Relaxed structures from a DFT study of SiClI adsorbed on Si-terminated NiSi2(111)

They can include metastable forms and reference structures, such as a clean host or a free molecule. Learned potentials proposed many of the starting structures, and made any amorphous part.

A slab (ClINi36Si73), relaxed in rev-vdW-DF2 with the first 54 atoms held:
111
Lattice="11.5344 0 0 -5.7672 9.9891 0 0 0 27.5" pbc="T T F"
Si 0 2.22 6
Si 3.845 2.22 6
Si 7.69 2.22 6
Si -1.922 5.55 6
Si 1.922 5.55 6
Si 5.767 5.55 6
Si -3.845 8.879 6
Si 0 8.879 6
Si 3.845 8.879 6
Ni 1.922 1.11 6.785
Ni 5.767 1.11 6.785
Ni 9.612 1.11 6.785
Ni 0 4.44 6.785
Ni 3.845 4.44 6.785
Ni 7.69 4.44 6.785
Ni -1.922 7.769 6.785
Ni 1.922 7.769 6.785
Ni 5.767 7.769 6.785
Si 0 0 7.57
Si 3.845 0 7.57
Si 7.69 0 7.57
Si -1.922 3.33 7.57
Si 1.922 3.33 7.57
Si 5.767 3.33 7.57
Si -3.845 6.659 7.57
Si 0 6.659 7.57
Si 3.845 6.659 7.57
Si 1.922 1.11 9.139
Si 5.767 1.11 9.139
Si 9.612 1.11 9.139
Si 0 4.44 9.139
Si 3.845 4.44 9.139
Si 7.69 4.44 9.139
Si -1.922 7.769 9.139
Si 1.922 7.769 9.139
Si 5.767 7.769 9.139
Ni 0 0 9.924
Ni 3.845 0 9.924
Ni 7.69 0 9.924
Ni -1.922 3.33 9.924
Ni 1.922 3.33 9.924
Ni 5.767 3.33 9.924
Ni -3.845 6.659 9.924
Ni 0 6.659 9.924
Ni 3.845 6.659 9.924
Si 0 2.22 10.709
Si 3.845 2.22 10.709
Si 7.69 2.22 10.709
Si -1.922 5.55 10.709
Si 1.922 5.55 10.709
Si 5.767 5.55 10.709
Si -3.845 8.879 10.709
Si 0 8.879 10.709
Si 3.845 8.879 10.709
Si -1.892 3.314 12.28
Si 1.951 3.302 12.275
Si 5.803 3.309 12.28
Si 0.03 6.642 12.271
Si 3.883 6.649 12.275
Si -3.809 6.66 12.272
Si -5.743 9.975 12.278
Si -1.905 9.957 12.273
Si 1.951 9.971 12.28
Ni 3.872 2.17 13.041
Ni 5.823 5.55 13.04
Ni 0.034 2.204 13.064
Ni 7.723 2.2 13.058
Ni -1.888 5.542 13.059
Ni 1.952 5.532 13.05
Ni -3.832 8.872 13.104
Ni 0.024 8.853 13.06
Ni 3.876 8.858 13.063
Si 3.895 4.41 13.727
Si 0.03 4.423 13.848
Si 1.952 7.751 13.848
Si 1.95 1.103 13.906
Si 5.803 1.082 13.858
Si 9.649 1.089 13.866
Si 7.731 4.422 13.857
Si 5.787 7.749 13.906
Si -1.901 7.756 13.871
Si 3.891 2.156 15.441
Si 7.742 2.189 15.445
Si -1.865 5.532 15.441
Si 2.005 5.501 15.425
Si 5.844 5.54 15.44
Si 0.044 8.838 15.442
Si 0.032 2.195 15.465
Si -3.833 8.871 15.496
Si 3.882 8.865 15.464
Ni 3.974 4.364 15.944
Ni 0.059 4.424 16.145
Ni 1.967 7.725 16.146
Ni 1.955 1.117 16.236
Ni 5.824 1.055 16.166
Ni 9.649 1.089 16.175
Ni 7.766 4.417 16.165
Ni 5.775 7.737 16.236
Ni -1.9 7.755 16.178
Si -1.854 3.317 16.903
Si 5.818 3.302 16.863
Si -3.819 6.624 16.91
Si 0.038 6.637 16.887
Si 1.967 9.937 16.903
Si -5.74 9.973 16.942
Si -1.88 9.982 16.909
Si 2.033 3.405 16.983
Si 3.834 6.524 16.982
Si 2.986 4.937 18.619
I 4.858 3.868 19.946
Cl 1.681 5.693 20.088

A slab (ClINi36Si73), relaxed in rev-vdW-DF2 with the first 54 atoms held:
111
Lattice="11.5344 0 0 -5.7672 9.9891 0 0 0 27.5" pbc="T T F"
Si 0 2.22 6
Si 3.845 2.22 6
Si 7.69 2.22 6
Si -1.922 5.55 6
Si 1.922 5.55 6
Si 5.767 5.55 6
Si -3.845 8.879 6
Si 0 8.879 6
Si 3.845 8.879 6
Ni 1.922 1.11 6.785
Ni 5.767 1.11 6.785
Ni 9.612 1.11 6.785
Ni 0 4.44 6.785
Ni 3.845 4.44 6.785
Ni 7.69 4.44 6.785
Ni -1.922 7.769 6.785
Ni 1.922 7.769 6.785
Ni 5.767 7.769 6.785
Si 0 0 7.57
Si 3.845 0 7.57
Si 7.69 0 7.57
Si -1.922 3.33 7.57
Si 1.922 3.33 7.57
Si 5.767 3.33 7.57
Si -3.845 6.659 7.57
Si 0 6.659 7.57
Si 3.845 6.659 7.57
Si 1.922 1.11 9.139
Si 5.767 1.11 9.139
Si 9.612 1.11 9.139
Si 0 4.44 9.139
Si 3.845 4.44 9.139
Si 7.69 4.44 9.139
Si -1.922 7.769 9.139
Si 1.922 7.769 9.139
Si 5.767 7.769 9.139
Ni 0 0 9.924
Ni 3.845 0 9.924
Ni 7.69 0 9.924
Ni -1.922 3.33 9.924
Ni 1.922 3.33 9.924
Ni 5.767 3.33 9.924
Ni -3.845 6.659 9.924
Ni 0 6.659 9.924
Ni 3.845 6.659 9.924
Si 0 2.22 10.709
Si 3.845 2.22 10.709
Si 7.69 2.22 10.709
Si -1.922 5.55 10.709
Si 1.922 5.55 10.709
Si 5.767 5.55 10.709
Si -3.845 8.879 10.709
Si 0 8.879 10.709
Si 3.845 8.879 10.709
Si -1.881 3.304 12.273
Si 1.963 3.318 12.265
Si 5.806 3.314 12.276
Si -3.816 6.64 12.279
Si 0.031 6.635 12.277
Si 3.882 6.647 12.277
Si -5.735 9.984 12.274
Si -1.896 9.972 12.277
Si 1.951 9.97 12.283
Ni 3.88 2.202 13.05
Ni -1.884 5.513 13.047
Ni -3.822 8.87 13.047
Ni 0.058 2.214 13.082
Ni 7.733 2.197 13.062
Ni 1.96 5.53 13.051
Ni 5.798 5.529 13.061
Ni 0.025 8.854 13.069
Ni 3.882 8.872 13.063
Si 5.807 1.094 13.835
Si -1.907 7.736 13.81
Si 1.964 7.75 13.834
Si 1.974 1.089 13.887
Si 9.663 1.1 13.851
Si 0.045 4.431 13.886
Si 3.88 4.416 13.858
Si 7.729 4.419 13.857
Si 5.805 7.751 13.857
Si 3.914 2.217 15.432
Si -1.861 5.494 15.436
Si 2.008 5.516 15.433
Si 5.82 5.518 15.444
Si -3.808 8.867 15.438
Si 0.086 2.209 15.469
Si 7.752 2.189 15.46
Si 0.018 8.827 15.457
Si 3.904 8.856 15.462
Ni 5.824 1.069 16.119
Ni 9.698 1.097 16.139
Ni -1.937 7.697 16.084
Ni 1.971 7.743 16.116
Ni 2.013 1.086 16.208
Ni 0.078 4.437 16.21
Ni 3.917 4.417 16.173
Ni 7.743 4.398 16.164
Ni 5.812 7.743 16.167
Si -1.857 3.307 16.905
Si 1.997 3.311 16.912
Si 5.824 3.272 16.91
Si 3.878 6.645 16.909
Si 7.711 6.61 16.87
Si -5.699 9.967 16.909
Si 1.988 9.962 16.909
Si 0.063 6.675 16.988
Si -1.826 9.943 16.988
Si -1.17 8.143 18.394
I 7.848 0.021 19.422
Cl -2.345 7.464 19.991

A slab (ClINi36Si73), relaxed in rev-vdW-DF2 with the first 54 atoms held:
111
Lattice="11.5344 0 0 -5.7672 9.9891 0 0 0 27.5" pbc="T T F"
Si 0 2.22 6
Si 3.845 2.22 6
Si 7.69 2.22 6
Si -1.922 5.55 6
Si 1.922 5.55 6
Si 5.767 5.55 6
Si -3.845 8.879 6
Si 0 8.879 6
Si 3.845 8.879 6
Ni 1.922 1.11 6.785
Ni 5.767 1.11 6.785
Ni 9.612 1.11 6.785
Ni 0 4.44 6.785
Ni 3.845 4.44 6.785
Ni 7.69 4.44 6.785
Ni -1.922 7.769 6.785
Ni 1.922 7.769 6.785
Ni 5.767 7.769 6.785
Si 0 0 7.57
Si 3.845 0 7.57
Si 7.69 0 7.57
Si -1.922 3.33 7.57
Si 1.922 3.33 7.57
Si 5.767 3.33 7.57
Si -3.845 6.659 7.57
Si 0 6.659 7.57
Si 3.845 6.659 7.57
Si 1.922 1.11 9.139
Si 5.767 1.11 9.139
Si 9.612 1.11 9.139
Si 0 4.44 9.139
Si 3.845 4.44 9.139
Si 7.69 4.44 9.139
Si -1.922 7.769 9.139
Si 1.922 7.769 9.139
Si 5.767 7.769 9.139
Ni 0 0 9.924
Ni 3.845 0 9.924
Ni 7.69 0 9.924
Ni -1.922 3.33 9.924
Ni 1.922 3.33 9.924
Ni 5.767 3.33 9.924
Ni -3.845 6.659 9.924
Ni 0 6.659 9.924
Ni 3.845 6.659 9.924
Si 0 2.22 10.709
Si 3.845 2.22 10.709
Si 7.69 2.22 10.709
Si -1.922 5.55 10.709
Si 1.922 5.55 10.709
Si 5.767 5.55 10.709
Si -3.845 8.879 10.709
Si 0 8.879 10.709
Si 3.845 8.879 10.709
Si 7.726 0.001 12.272
Si 1.95 3.312 12.28
Si 5.79 3.316 12.278
Si 9.629 3.297 12.272
Si -3.817 6.632 12.275
Si 0.035 6.639 12.28
Si 3.875 6.644 12.28
Si -5.738 9.972 12.271
Si -1.884 9.979 12.275
Ni -1.895 5.5 13.039
Ni 0.057 8.881 13.039
Ni 0.023 2.194 13.06
Ni 3.875 2.199 13.064
Ni 7.702 2.213 13.104
Ni 1.956 5.53 13.057
Ni 5.801 5.534 13.064
Ni -3.816 8.862 13.05
Ni 3.879 8.872 13.06
Si -1.871 7.74 13.726
Si 1.951 1.092 13.848
Si 5.797 7.753 13.849
Si 5.786 1.09 13.905
Si 9.633 1.098 13.871
Si 0.035 4.413 13.858
Si 3.881 4.419 13.866
Si 7.716 4.433 13.906
Si 1.963 7.753 13.858
Si 0.042 2.18 15.443
Si -1.878 5.488 15.438
Si 1.974 5.52 15.445
Si -3.764 8.833 15.425
Si 0.075 8.871 15.438
Si 3.9 8.862 15.443
Si 3.881 2.206 15.465
Si 7.7 2.214 15.497
Si 5.797 5.526 15.465
Ni -1.796 7.696 15.942
Ni 1.964 1.068 16.146
Ni 5.825 7.754 16.146
Ni 5.774 1.078 16.236
Ni 9.633 1.098 16.177
Ni 0.055 4.388 16.167
Ni 3.88 4.419 16.175
Ni 7.721 4.45 16.237
Ni 1.995 7.747 16.167
Si -1.881 3.325 16.909
Si 1.966 3.279 16.903
Si 5.793 3.315 16.941
Si 0.045 6.633 16.864
Si 3.91 6.647 16.903
Si -5.73 9.968 16.889
Si 1.947 9.956 16.909
Si -3.733 6.738 16.982
Si -1.934 9.854 16.981
Si -2.784 8.268 18.617
I -0.899 7.179 19.918
Cl -4.071 9.009 20.11
